Relaxed structures: Fm-3m Cu(100) on P-43m Cu3VS4(100)

9 cells of Cu(100) on 2 of Cu3VS4(100), with [01-1] along [011]; the film is strained by −0.2% and −0.2% in the plane and +0.4% along its normal. The learned potential PET-MAD placed the film on the substrate, for up to three pairs of terminations. DFT then relaxed up to 6 Å on each side of the interface, with the rest of the substrate held and the rest of the film rigid, and the same atoms of each slab alone.

The interface (Cu93S40V10), relaxed in r2SCAN+rVV10:
143
Lattice="5.3421 5.3421 0 -5.3421 5.3421 0 0 0 51.2" pbc="T T F"
Cu 2.665 2.666 6.822
S 1.368 1.368 7.984
S -1.421 3.92 7.957
S 1.411 6.751 7.958
S -1.375 9.304 7.985
Cu -0.009 2.705 9.25
Cu -2.638 5.33 9.249
V 2.668 8.008 9.197
Cu 2.629 5.346 9.252
V -2.674 8.008 9.302
Cu 0.004 7.966 9.252
S 1.396 3.938 10.546
S -1.406 6.737 10.547
S 3.941 6.736 10.506
S 1.395 9.279 10.507
Cu -2.669 2.671 11.91
Cu 2.669 2.674 11.946
S 1.397 1.397 13.326
S -1.397 3.945 13.326
S 3.945 3.945 13.326
S 1.397 6.739 13.326
V -2.671 2.671 14.601
Cu 0 2.671 14.601
V 2.671 2.671 14.601
Cu -2.671 5.342 14.601
Cu 2.671 5.342 14.601
Cu 0 8.013 14.601
S -1.397 1.397 15.875
S -3.945 3.945 15.875
S 1.397 3.945 15.875
S -1.397 6.739 15.875
Cu -2.671 2.671 17.272
Cu 2.671 2.671 17.272
S 1.397 1.397 18.669
S -1.397 3.945 18.669
S 3.945 3.945 18.669
S 1.397 6.739 18.669
V -2.671 2.671 19.943
Cu 0 2.671 19.943
V 2.671 2.671 19.943
Cu -2.671 5.342 19.943
Cu 2.671 5.342 19.943
Cu 0 8.013 19.943
S -1.397 1.397 21.217
S -3.945 3.945 21.217
S 1.397 3.945 21.217
S -1.397 6.739 21.217
Cu -2.671 2.671 22.614
Cu 2.671 2.671 22.614
S 1.397 1.397 24.011
S -1.397 3.945 24.011
S 3.945 3.945 24.011
S 1.397 6.739 24.011
V -2.671 2.671 25.285
Cu 0 2.671 25.285
V 2.671 2.671 25.285
Cu -2.671 5.342 25.285
Cu 2.671 5.342 25.285
Cu 0 8.013 25.285
S -1.397 1.397 26.559
S -3.945 3.945 26.559
S 1.397 3.945 26.559
S -1.397 6.739 26.559
Cu -2.657 2.687 27.927
Cu -2.639 8.043 27.924
S -1.381 3.969 29.292
S -3.937 6.739 29.265
S 1.408 6.761 29.32
S -1.357 9.323 29.323
Cu 0.011 2.664 30.501
V 2.681 2.683 30.548
Cu -2.671 5.359 30.524
V -2.647 2.701 30.595
Cu 2.713 5.376 30.585
Cu 0.031 8.056 30.606
S 1.382 3.916 31.829
S -1.369 1.469 31.936
S -1.435 6.744 31.861
S -3.868 3.974 31.956
Cu 0.866 6.187 32.282
Cu -2.65 7.969 33.913
Cu -0.861 2.599 33.996
Cu -2.676 4.415 34.002
Cu 0.908 4.386 34.011
Cu -0.899 6.19 34.022
Cu 2.711 6.188 33.99
Cu 0.901 7.998 34.002
Cu -4.444 6.174 34.087
Cu -0.869 9.759 34.095
Cu -0.884 4.394 35.739
Cu 0.915 6.196 35.73
Cu 0.92 2.627 35.764
Cu 2.689 4.397 35.77
Cu -2.654 6.199 35.772
Cu 4.46 6.194 35.812
Cu -0.886 7.974 35.777
Cu 2.694 7.973 35.773
Cu 0.913 9.741 35.817
Cu 0.902 4.415 37.543
Cu -0.865 6.183 37.544
Cu -0.868 2.639 37.566
Cu -2.64 4.411 37.567
Cu -4.428 6.196 37.569
Cu 2.676 6.187 37.556
Cu -2.655 7.971 37.573
Cu 0.907 7.956 37.557
Cu -0.88 9.746 37.581
Cu 0.908 2.628 39.364
Cu -0.872 4.409 39.364
Cu 2.689 4.409 39.364
Cu -2.653 6.189 39.364
Cu 0.909 6.189 39.364
Cu 4.47 6.189 39.364
Cu -0.872 7.97 39.364
Cu 2.689 7.97 39.364
Cu 0.909 9.751 39.364
Cu -0.872 2.629 41.124
Cu -2.653 4.41 41.124
Cu 0.908 4.41 41.124
Cu -4.434 6.191 41.124
Cu -0.872 6.191 41.124
Cu 2.689 6.191 41.124
Cu -2.653 7.971 41.124
Cu 0.908 7.971 41.124
Cu -0.872 9.752 41.124
Cu 0.906 2.627 42.906
Cu -0.875 4.408 42.906
Cu 2.687 4.408 42.906
Cu -2.655 6.189 42.906
Cu 0.906 6.189 42.906
Cu 4.467 6.189 42.906
Cu -0.875 7.969 42.906
Cu 2.687 7.969 42.906
Cu 0.906 9.75 42.906
Cu -0.875 2.627 44.629
Cu -2.656 4.407 44.629
Cu 0.906 4.407 44.629
Cu -4.437 6.188 44.629
Cu -0.875 6.188 44.629
Cu 2.686 6.188 44.629
Cu -2.656 7.969 44.629
Cu 0.906 7.969 44.629
Cu -0.875 9.749 44.629

The strained slab of Fm-3m Cu(100) alone (Cu63), relaxed in r2SCAN+rVV10:
63
Lattice="5.3421 5.3421 0 -5.3421 5.3421 0 0 0 24" pbc="T T F"
Cu -0.852 2.645 6.679
Cu -2.633 4.425 6.679
Cu 0.927 4.427 6.679
Cu -4.415 6.204 6.679
Cu -0.854 6.207 6.679
Cu 2.707 6.208 6.679
Cu -2.636 7.987 6.679
Cu 0.926 7.988 6.679
Cu -0.855 9.768 6.679
Cu -0.854 0.864 8.412
Cu -2.634 2.645 8.412
Cu 0.927 2.645 8.412
Cu -4.415 4.425 8.412
Cu -0.853 4.426 8.412
Cu 2.707 4.426 8.412
Cu -2.635 6.206 8.412
Cu 0.927 6.208 8.412
Cu -0.855 7.988 8.412
Cu -0.853 2.645 10.2
Cu -2.634 4.426 10.2
Cu 0.927 4.426 10.199
Cu -4.415 6.206 10.2
Cu -0.854 6.207 10.2
Cu 2.708 6.207 10.2
Cu -2.635 7.987 10.2
Cu 0.927 7.987 10.2
Cu -0.854 9.768 10.2
Cu -0.853 0.865 12.002
Cu -2.634 2.645 12.002
Cu 0.927 2.645 12.002
Cu -4.415 4.426 12.002
Cu -0.853 4.426 12.002
Cu 2.708 4.426 12.002
Cu -2.634 6.207 12.002
Cu 0.927 6.207 12.002
Cu -0.853 7.987 12.002
Cu -0.854 2.646 13.762
Cu -2.634 4.427 13.762
Cu 0.927 4.427 13.762
Cu -4.415 6.208 13.762
Cu -0.854 6.208 13.762
Cu 2.708 6.208 13.762
Cu -2.634 7.988 13.762
Cu 0.927 7.988 13.762
Cu -0.854 9.769 13.762
Cu -0.856 0.864 15.544
Cu -2.637 2.644 15.544
Cu 0.925 2.645 15.544
Cu -4.418 4.425 15.544
Cu -0.856 4.425 15.544
Cu 2.705 4.425 15.544
Cu -2.637 6.206 15.544
Cu 0.925 6.206 15.544
Cu -0.856 7.987 15.544
Cu -0.856 2.644 17.267
Cu -2.637 4.425 17.267
Cu 0.924 4.425 17.267
Cu -4.418 6.205 17.267
Cu -0.856 6.205 17.267
Cu 2.705 6.205 17.267
Cu -2.637 7.986 17.267
Cu 0.924 7.986 17.267
Cu -0.856 9.767 17.267
